Relaxed surfaces of K2PbIn2O6 (Cmcm)

Miller indices refer to the conventional cell with roughly a = 9.9 Å, b = 5.7 Å, c = 12.7 Å. A slab's termination, or an adsorbate's site, needn't be the most stable one. Unless it was free, the lattice is the bulk crystal's, which may come from another functional.

A (001) slab (4 In, 4 K, 12 O and 2 Pb atoms), relaxed in r2SCAN:
22
Lattice="5.6989 0 0 -2.8425 4.9394 0 0 0 28.1258" pbc="T T F"
K 3.745 0.01 8.071
O 1.91 0.006 9.808
O 4.733 1.633 9.797
O 1.884 3.314 9.808
In 2.833 1.672 10.924
In -0.002 3.284 10.922
Pb -2.842 4.938 10.92
O 3.782 0.027 12.042
O 0.932 1.632 12.048
O -1.878 3.298 12.041
K 1.927 0.002 14.062
K -0.959 1.671 14.064
O 3.795 0.017 16.084
O 0.949 1.622 16.078
O -1.863 3.292 16.084
Pb 5.698 0 17.206
In 2.848 1.636 17.204
In 0.036 3.29 17.202
O -0.947 1.659 18.318
O 1.933 3.285 18.318
O -0.945 4.916 18.329
K -1.86 3.251 20.054

A (001) slab (4 In, 4 K, 12 O and 2 Pb atoms), relaxed in r2SCAN with the first 8 atoms held:
22
Lattice="5.6989 0 0 -2.8425 4.9394 0 0 0 26.1066" pbc="T T F"
K 3.816 3.268 12.044
K 0.929 4.937 12.044
O 4.728 1.645 14.063
O 1.915 3.311 14.067
O -0.933 4.918 14.063
Pb 0 0 15.185
In 2.84 1.653 15.185
In 0.016 3.286 15.185
O 0.955 1.651 8.018
O 3.807 3.276 8.011
O 0.941 4.934 8.011
Pb 0.001 0.001 8.952
In 2.839 1.642 8.987
In 0.007 3.28 8.987
O 4.72 1.636 10.186
O 1.918 3.316 10.192
O -0.936 4.907 10.186
O 3.775 0.026 16.386
O 0.947 1.638 16.382
O -1.861 3.284 16.386
K 1.913 0 18.164
K -0.954 1.658 18.164
